Relaxed structures: F-43m AlAs(110) on Pbca PdSe2(001)

3 cells of AlAs(110) on 2 of PdSe2(001), with [001] along [100]; the film is strained by +1.9% and −1.8% in the plane and −0.4% along its normal. The learned potential PET-MAD placed the film on the substrate, for up to three pairs of terminations. DFT then relaxed up to 6 Å on each side of the interface, with the rest of the substrate held and the rest of the film rigid, and the same atoms of each slab alone.

The interface (27 Al, 27 As, 24 Pd and 48 Se atoms), relaxed in r2SCAN+rVV10:
126
Lattice="5.7768 0 0 0 11.8019 0 0 0 53.76" pbc="T T F"
Se 3.528 2.279 7.446
Se 5.144 5.23 7.447
Se 3.528 8.18 7.446
Se 5.144 11.131 7.447
Pd 2.916 0.036 8.232
Pd 5.754 2.988 8.236
Pd 2.916 5.937 8.232
Pd 5.754 8.889 8.236
Se 0.643 0.716 8.891
Se 2.252 3.667 8.892
Se 0.643 6.617 8.891
Se 2.252 9.568 8.892
Se 3.531 0.692 11.258
Se 5.135 3.641 11.259
Se 3.531 6.592 11.258
Se 5.135 9.542 11.259
Pd 0 0 11.963
Pd 2.888 2.95 11.963
Pd 0 5.901 11.963
Pd 2.888 8.851 11.963
Se 0.646 2.25 12.684
Se 2.242 5.2 12.684
Se 0.646 8.151 12.684
Se 2.242 11.101 12.684
Se 3.534 2.25 15.113
Se 5.131 5.2 15.113
Se 3.534 8.151 15.113
Se 5.131 11.101 15.113
Pd 2.888 0 15.835
Pd 0 2.95 15.835
Pd 2.888 5.901 15.835
Pd 0 8.851 15.835
Se 0.646 0.701 16.557
Se 2.242 3.651 16.557
Se 0.646 6.601 16.557
Se 2.242 9.552 16.557
Se 3.534 0.701 18.986
Se 5.131 3.651 18.986
Se 3.534 6.601 18.986
Se 5.131 9.552 18.986
Pd 0 0 19.708
Pd 2.888 2.95 19.708
Pd 0 5.901 19.708
Pd 2.888 8.851 19.708
Se 0.646 2.25 20.429
Se 2.242 5.2 20.429
Se 0.646 8.151 20.429
Se 2.242 11.101 20.429
Se 3.534 2.25 22.858
Se 5.131 5.2 22.858
Se 3.534 8.151 22.858
Se 5.131 11.101 22.858
Pd 2.888 0 23.58
Pd 0 2.95 23.58
Pd 2.888 5.901 23.58
Pd 0 8.851 23.58
Se 0.647 0.702 24.304
Se 2.245 3.651 24.304
Se 0.644 6.594 24.306
Se 2.246 9.551 24.297
Se 3.496 0.799 26.56
Se 5.18 9.48 26.567
Se 3.469 6.602 26.688
Se 5.159 3.753 26.857
Pd 0.036 11.787 27.023
Pd 2.96 8.905 27.404
Pd 2.995 2.962 27.67
Pd 5.736 5.961 27.686
Se 2.236 11.159 27.979
Se 0.741 2.128 28.051
Se 2.237 5.259 28.235
Se 0.725 8.31 28.212
As 4.242 11.389 30.147
As 3.96 3.505 30.23
As 3.814 7.548 30.184
Al 5.208 5.585 30.337
Al 5.464 1.647 30.395
Al 5.412 9.308 30.461
Al 2.776 11.399 32.132
As 1.281 1.554 32.223
Al 2.623 3.578 32.247
As 1.13 5.52 32.154
As 1.267 9.455 32.248
Al 2.638 7.448 32.28
Al 5.557 1.562 34.197
As 4.091 3.539 34.219
Al 5.537 5.505 34.21
As 4.101 7.474 34.241
Al 5.55 9.457 34.213
As 4.09 11.411 34.212
As 1.201 1.572 36.206
Al 2.656 3.539 36.206
As 1.201 5.506 36.206
Al 2.656 7.473 36.206
As 1.201 9.44 36.206
Al 2.656 11.407 36.206
Al 5.544 1.572 38.203
As 4.089 3.539 38.203
Al 5.544 5.506 38.203
As 4.089 7.473 38.203
Al 5.544 9.44 38.203
As 4.089 11.407 38.203
As 1.201 1.572 40.2
Al 2.656 3.539 40.2
As 1.201 5.506 40.2
Al 2.656 7.473 40.2
As 1.201 9.44 40.2
Al 2.656 11.407 40.2
Al 5.528 1.574 42.174
As 4.061 3.541 42.213
Al 5.528 5.508 42.174
As 4.061 7.475 42.213
Al 5.528 9.442 42.174
As 4.061 11.409 42.213
As 1.21 1.569 44.168
As 1.21 5.503 44.168
As 1.21 9.437 44.168
Al 2.671 3.536 44.282
Al 2.671 7.47 44.282
Al 2.671 11.404 44.282
Al 5.109 1.571 45.697
Al 5.109 5.505 45.697
Al 5.109 9.439 45.697
As 3.928 3.535 46.389
As 3.928 7.469 46.389
As 3.928 11.403 46.389

The strained slab of F-43m AlAs(110) alone (27 Al and 27 As atoms), relaxed in r2SCAN+rVV10:
54
Lattice="5.7768 0 0 0 11.8019 0 0 0 30.24" pbc="T T F"
As 3.893 3.527 6.925
As 3.893 7.461 6.925
As 3.893 11.395 6.925
Al 5.083 1.56 7.616
Al 5.083 5.494 7.616
Al 5.083 9.428 7.616
Al 2.639 3.528 9.041
Al 2.639 7.461 9.041
Al 2.639 11.396 9.041
As 1.179 1.561 9.146
As 1.179 5.495 9.146
As 1.179 9.428 9.146
Al 5.499 1.561 11.146
As 4.03 3.528 11.105
Al 5.499 5.495 11.146
As 4.03 7.462 11.106
Al 5.499 9.429 11.146
As 4.03 11.396 11.106
As 1.167 1.561 13.122
Al 2.622 3.527 13.122
As 1.167 5.495 13.122
Al 2.622 7.461 13.122
As 1.167 9.429 13.122
Al 2.622 11.395 13.122
Al 5.51 1.56 15.119
As 4.055 3.528 15.118
Al 5.51 5.494 15.119
As 4.055 7.462 15.118
Al 5.51 9.428 15.119
As 4.055 11.396 15.118
As 1.167 1.561 17.115
Al 2.622 3.527 17.115
As 1.167 5.495 17.115
Al 2.622 7.461 17.115
As 1.167 9.429 17.115
Al 2.622 11.395 17.115
Al 5.494 1.562 19.089
As 4.027 3.529 19.129
Al 5.494 5.496 19.089
As 4.027 7.463 19.129
Al 5.494 9.43 19.089
As 4.027 11.397 19.129
As 1.176 1.557 21.083
As 1.176 5.491 21.083
As 1.176 9.425 21.083
Al 2.637 3.524 21.197
Al 2.637 7.458 21.197
Al 2.637 11.392 21.197
Al 5.075 1.559 22.613
Al 5.075 5.493 22.613
Al 5.075 9.427 22.613
As 3.894 3.524 23.305
As 3.894 7.458 23.305
As 3.894 11.392 23.305
